Relaxed structures: P-6m2 ZrTe(10-11) on Fm-3m NbN(100)

6 cells of ZrTe(10-11) on 12 of NbN(100), with [1-210] along [01-5]; the film is strained by +3.8% and −2.7% in the plane and +0.3% along its normal. The learned potential PET-MAD placed the film on the substrate, for up to three pairs of terminations. DFT then relaxed up to 6 Å on each side of the interface, with the rest of the substrate held and the rest of the film rigid, and the same atoms of each slab alone.

The interface (72 N, 72 Nb, 30 Te and 30 Zr atoms), relaxed in r2SCAN+rVV10:
204
Lattice="6.2286 9.3429 0 -6.2286 9.3429 0 0 0 38.4" pbc="T T F"
N 0.008 3.116 7.114
N -3.106 6.23 7.114
N 0.008 6.23 7.114
N 3.122 6.23 7.114
N -6.221 9.345 7.114
N -3.106 9.345 7.114
N 0.008 9.345 7.114
N 3.122 9.345 7.114
N -3.106 12.459 7.114
N 0.008 12.459 7.114
N 3.122 12.459 7.114
N 0.008 15.573 7.114
Nb -1.551 4.672 7.389
Nb 1.563 4.672 7.389
Nb -4.666 7.786 7.389
Nb -1.551 7.786 7.389
Nb 1.563 7.786 7.389
Nb 4.677 7.786 7.389
Nb -4.666 10.9 7.389
Nb -1.551 10.9 7.389
Nb 1.563 10.9 7.389
Nb 4.677 10.9 7.389
Nb -1.551 14.015 7.389
Nb 1.563 14.015 7.389
Nb 0.001 0.001 9.311
Nb 0.001 3.116 9.311
Nb -3.114 6.23 9.311
Nb 0.001 6.23 9.311
Nb 3.115 6.23 9.311
Nb -3.114 9.344 9.311
Nb 0.001 9.344 9.311
Nb 3.115 9.344 9.311
Nb -3.114 12.458 9.311
Nb 0.001 12.458 9.311
Nb 3.115 12.458 9.311
Nb 0.001 15.573 9.311
N -1.556 4.673 9.499
N 1.558 4.673 9.499
N -4.67 7.788 9.499
N -1.556 7.788 9.499
N 1.558 7.788 9.499
N 4.673 7.788 9.499
N -4.67 10.902 9.499
N -1.556 10.902 9.499
N 1.558 10.902 9.499
N 4.673 10.902 9.499
N -1.556 14.016 9.499
N 1.558 14.016 9.499
N 0 0 11.665
N 0 3.114 11.665
Nb -1.557 4.671 11.665
Nb 1.557 4.671 11.665
N -3.114 6.229 11.665
N 0 6.229 11.665
N 3.114 6.229 11.665
Nb -4.671 7.786 11.665
Nb -1.557 7.786 11.665
Nb 1.557 7.786 11.665
Nb 4.671 7.786 11.665
N -3.114 9.343 11.665
N 0 9.343 11.665
N 3.114 9.343 11.665
Nb -4.671 10.9 11.665
Nb -1.557 10.9 11.665
Nb 1.557 10.9 11.665
Nb 4.671 10.9 11.665
N -3.114 12.457 11.665
N 0 12.457 11.665
N 3.114 12.457 11.665
Nb -1.557 14.014 11.665
Nb 1.557 14.014 11.665
N 0 15.571 11.665
Nb 0.171 3.146 13.789
Nb -3.196 6.03 13.769
Nb -0.082 6.184 13.777
Nb 3.149 6.263 13.784
N -4.594 7.782 13.839
Nb -2.933 9.333 13.796
Nb -0.237 9.312 13.78
Nb 3.053 9.474 13.769
N 4.7 10.968 13.837
Nb 0.07 12.434 13.784
Nb 2.95 12.449 13.778
Nb -3.325 12.497 13.778
Nb -0.125 15.712 13.784
Nb -0.086 18.543 13.802
N -1.575 4.552 13.917
N 1.493 7.811 13.875
N -4.679 10.759 13.927
N -1.617 11.056 13.926
N -1.573 13.989 13.934
N 1.565 4.812 13.961
N -1.643 7.623 13.977
N 4.511 7.842 14.033
N 1.432 10.822 13.999
N 1.401 14.058 13.997
N -0.026 3.032 16.017
N -3.23 6.204 16.024
N 0.083 6.28 16.012
Nb -4.724 7.892 16.036
N -3.037 9.263 16.037
N -0.095 9.348 16.032
N 3.171 9.289 16.004
N 6.078 9.357 16.009
N -3.236 12.48 16.027
N 0.018 15.555 16.046
Nb -1.542 4.743 16.11
N 3.064 6.205 16.053
Nb 1.579 7.913 16.117
Nb 4.488 10.89 16.062
N 0.02 12.36 16.093
N 3.029 12.514 16.062
Nb 1.452 4.661 16.208
Nb -1.591 7.607 16.216
Nb -4.685 10.746 16.159
Nb -1.611 10.973 16.183
Nb -1.574 13.966 16.211
Nb 4.709 7.715 16.275
Nb 1.572 10.794 16.279
Nb 1.438 13.965 16.276
N 4.723 10.901 18.123
Nb -0.09 3.319 18.154
Nb -3.172 6.036 18.2
Nb -0.104 6.128 18.22
Nb 3.184 6.534 18.187
N -4.684 7.763 18.185
Nb -0.166 9.058 18.152
Nb -6.093 9.409 18.173
Nb 2.997 9.368 18.243
Nb -3.183 9.453 18.212
Nb -3.107 12.275 18.174
Nb -0.116 15.586 18.221
N -1.696 4.566 18.347
N 1.435 7.724 18.319
Nb 3.071 12.251 18.273
Nb -0.203 12.658 18.259
N 1.661 4.726 18.351
N -1.468 10.845 18.449
N 1.298 10.811 18.449
N -1.745 7.673 18.549
N -4.773 10.993 18.459
N 1.486 13.981 18.539
N -1.841 14.118 18.462
N 4.734 7.949 18.621
Zr 2.671 4.765 20.335
Zr 0.478 10.746 20.432
Zr 1.048 1.991 20.627
Zr -2.184 7.226 20.695
Zr 5.045 8.67 20.705
Zr 1.939 13.658 20.708
Te 4.25 11.677 21.038
Te 0.019 5.476 21.158
Te 2.22 8.584 21.198
Te -2.719 9.964 21.208
Te 1.108 16.377 21.179
Te -0.92 13.209 21.265
Zr -1.531 4.247 23.241
Zr 0.596 7.374 23.28
Zr -4.554 8.95 23.266
Zr 2.729 10.535 23.273
Zr -2.513 11.982 23.293
Zr -0.413 15.192 23.312
Te 0.815 2.447 23.618
Te 2.909 5.539 23.567
Te -0.143 10.25 23.641
Te -2.265 7.115 23.68
Te 5.007 8.689 23.676
Te 1.874 13.368 23.68
Zr -0.778 1.315 25.77
Zr 1.298 4.43 25.77
Zr -3.892 5.987 25.77
Zr 3.375 7.544 25.77
Zr -1.816 9.101 25.77
Zr 0.26 12.215 25.77
Te -1.547 4.207 26.178
Te 0.529 7.322 26.178
Te -4.662 8.879 26.178
Te 2.605 10.436 26.178
Te -2.585 11.993 26.178
Te -0.509 15.107 26.178
Zr -1.093 6.19 28.356
Zr 0.983 9.305 28.356
Zr -4.207 10.862 28.356
Zr 3.059 12.419 28.356
Zr -2.131 13.976 28.356
Zr -0.055 17.09 28.356
Te -0.852 1.289 28.661
Te 1.225 4.403 28.661
Te -3.966 5.96 28.661
Te 3.301 7.518 28.661
Te -1.89 9.075 28.661
Te 0.187 12.189 28.661
Zr -0.618 3.427 30.595
Zr 1.458 6.542 30.595
Zr -3.732 8.099 30.595
Zr 3.534 9.656 30.595
Zr -1.656 11.213 30.595
Zr 0.42 14.327 30.595
Te -1.295 6.193 31.332
Te 0.781 9.308 31.332
Te -4.41 10.865 31.332
Te 2.857 12.422 31.332
Te -2.333 13.979 31.332
Te -0.257 17.093 31.332

The slab of Fm-3m NbN(100) alone (72 N and 72 Nb atoms), relaxed in r2SCAN+rVV10:
144
Lattice="6.2286 9.3429 0 -6.2286 9.3429 0 0 0 25.6" pbc="T T F"
N 0.008 3.116 7.143
N -3.106 6.23 7.143
N 0.008 6.23 7.143
N 3.122 6.23 7.143
N -6.221 9.345 7.143
N -3.106 9.345 7.143
N 0.008 9.345 7.143
N 3.122 9.345 7.143
N -3.106 12.459 7.143
N 0.008 12.459 7.143
N 3.122 12.459 7.143
N 0.008 15.573 7.143
Nb -1.551 4.672 7.418
Nb 1.563 4.672 7.418
Nb -4.666 7.786 7.418
Nb -1.551 7.786 7.418
Nb 1.563 7.786 7.418
Nb 4.677 7.786 7.418
Nb -4.666 10.9 7.418
Nb -1.551 10.9 7.418
Nb 1.563 10.9 7.418
Nb 4.677 10.9 7.418
Nb -1.551 14.015 7.418
Nb 1.563 14.015 7.418
Nb 0.001 0.001 9.341
Nb 0.001 3.116 9.341
Nb -3.114 6.23 9.341
Nb 0.001 6.23 9.341
Nb 3.115 6.23 9.341
Nb -3.114 9.344 9.341
Nb 0.001 9.344 9.341
Nb 3.115 9.344 9.341
Nb -3.114 12.458 9.341
Nb 0.001 12.458 9.341
Nb 3.115 12.458 9.341
Nb 0.001 15.573 9.341
N -1.556 4.673 9.529
N 1.558 4.673 9.529
N -4.67 7.788 9.529
N -1.556 7.788 9.529
N 1.558 7.788 9.529
N 4.673 7.788 9.529
N -4.67 10.902 9.529
N -1.556 10.902 9.529
N 1.558 10.902 9.529
N 4.673 10.902 9.529
N -1.556 14.016 9.529
N 1.558 14.016 9.529
N 0 0 11.694
N 0 3.114 11.694
Nb -1.557 4.671 11.694
Nb 1.557 4.671 11.694
N -3.114 6.229 11.694
N 0 6.229 11.694
N 3.114 6.229 11.694
Nb -4.671 7.786 11.694
Nb -1.557 7.786 11.694
Nb 1.557 7.786 11.694
Nb 4.671 7.786 11.694
N -3.114 9.343 11.694
N 0 9.343 11.694
N 3.114 9.343 11.694
Nb -4.671 10.9 11.694
Nb -1.557 10.9 11.694
Nb 1.557 10.9 11.694
Nb 4.671 10.9 11.694
N -3.114 12.457 11.694
N 0 12.457 11.694
N 3.114 12.457 11.694
Nb -1.557 14.014 11.694
Nb 1.557 14.014 11.694
N 0 15.571 11.694
Nb 0.201 3.149 13.815
Nb 0.015 6.23 13.785
Nb -3.028 6.269 13.784
Nb 3.195 6.282 13.783
Nb -2.943 9.317 13.811
Nb -0.126 9.325 13.819
Nb 3.282 9.299 13.806
Nb 6.104 9.312 13.821
Nb -3.265 12.484 13.813
Nb 0.198 12.489 13.816
Nb 2.964 12.488 13.819
Nb 0.021 15.583 13.786
N -4.66 10.752 13.904
N 1.576 10.753 13.904
N -1.531 11.04 13.925
N 4.696 11.026 13.918
N -1.532 4.629 13.964
N 1.61 4.814 14.016
N -4.641 7.817 13.966
N 1.575 7.815 13.971
N -1.533 13.983 13.964
N 1.602 14.155 14.017
N -1.513 7.717 14.082
N 4.718 7.712 14.089
N 0.058 3.026 16.039
N 0.071 12.39 16.048
N -3.131 12.612 16.041
N 3.106 12.622 16.04
N 0.045 0.069 16.101
N -0.094 6.269 16.081
N -3.161 9.274 16.067
N 3.075 9.266 16.064
N 0.048 9.418 16.103
Nb -1.649 10.945 16.142
Nb 1.757 10.944 16.101
Nb 4.57 10.941 16.133
Nb -4.476 10.952 16.101
N -0.109 15.593 16.084
Nb -1.444 4.603 16.224
Nb 1.485 4.773 16.246
N -3.027 6.221 16.167
N 3.182 6.217 16.172
Nb -4.703 7.691 16.223
Nb 1.529 7.706 16.236
Nb -1.471 13.933 16.231
Nb 1.507 14.141 16.247
Nb -1.534 7.868 16.308
Nb 4.701 7.861 16.31
Nb 0.034 3.232 18.142
Nb -2.997 12.466 18.15
Nb 3.197 12.471 18.142
Nb 0.047 12.571 18.147
Nb -3.087 6.261 18.245
Nb 0.011 6.284 18.218
Nb 3.139 6.274 18.248
Nb -2.986 9.29 18.179
Nb -0.062 9.283 18.187
Nb 3.238 9.283 18.179
Nb 6.164 9.277 18.182
N -4.641 10.903 18.235
N 1.588 10.899 18.248
Nb 0.004 15.597 18.218
N 4.759 10.93 18.448
N -1.526 4.712 18.542
N 1.628 4.689 18.529
N -4.641 7.85 18.519
N 1.586 7.852 18.539
N -1.46 10.93 18.468
N 1.626 14.036 18.547
N -1.532 14.054 18.556
N -1.536 7.742 18.657
N 4.701 7.739 18.656

The strained slab of P-6m2 ZrTe(10-11) alone (30 Te and 30 Zr atoms), relaxed in r2SCAN+rVV10:
60
Lattice="6.2286 9.3429 0 -6.2286 9.3429 0 0 0 24" pbc="T T F"
Te -1.361 2.048 6.751
Te 0.715 5.162 6.751
Te -4.476 6.719 6.751
Te 2.79 8.277 6.751
Te -2.399 9.834 6.751
Te -0.324 12.949 6.75
Zr -1.566 6.96 6.947
Zr 0.511 10.076 6.947
Zr -4.68 11.631 6.947
Zr 2.586 13.188 6.947
Zr -2.604 14.747 6.947
Zr -0.528 17.86 6.947
Zr -1.13 4.208 9.001
Zr 0.946 7.322 9.001
Zr -4.245 8.879 9
Zr 3.022 10.437 9
Zr -2.168 11.993 9.001
Zr -0.093 15.108 9.001
Te 1.172 2.419 9.658
Te 3.249 5.533 9.658
Te -1.942 7.09 9.658
Te 5.325 8.647 9.658
Te 0.134 10.204 9.658
Te 2.21 13.319 9.658
Zr -0.488 1.303 11.679
Zr 1.588 4.417 11.679
Zr -3.603 5.974 11.679
Zr 3.664 7.531 11.679
Zr -1.526 9.088 11.679
Zr 0.55 12.203 11.679
Te -1.258 4.195 12.087
Te 0.818 7.309 12.087
Te -4.372 8.866 12.087
Te 2.894 10.423 12.087
Te -2.296 11.98 12.087
Te -0.22 15.095 12.087
Zr -0.804 6.178 14.265
Zr 1.273 9.292 14.265
Zr -3.918 10.849 14.265
Zr 3.349 12.406 14.265
Zr -1.842 13.963 14.265
Zr 0.235 17.078 14.265
Te -0.562 1.276 14.57
Te 1.514 4.391 14.57
Te -3.676 5.948 14.57
Te 3.59 7.505 14.57
Te -1.6 9.062 14.57
Te 0.476 12.176 14.57
Zr -0.329 3.415 16.504
Zr 1.747 6.529 16.504
Zr -3.443 8.086 16.504
Zr 3.824 9.643 16.504
Zr -1.367 11.2 16.504
Zr 0.709 14.315 16.504
Te -1.006 6.181 17.241
Te 1.07 9.295 17.241
Te -4.12 10.852 17.241
Te 3.146 12.409 17.241
Te -2.044 13.966 17.241
Te 0.032 17.081 17.241
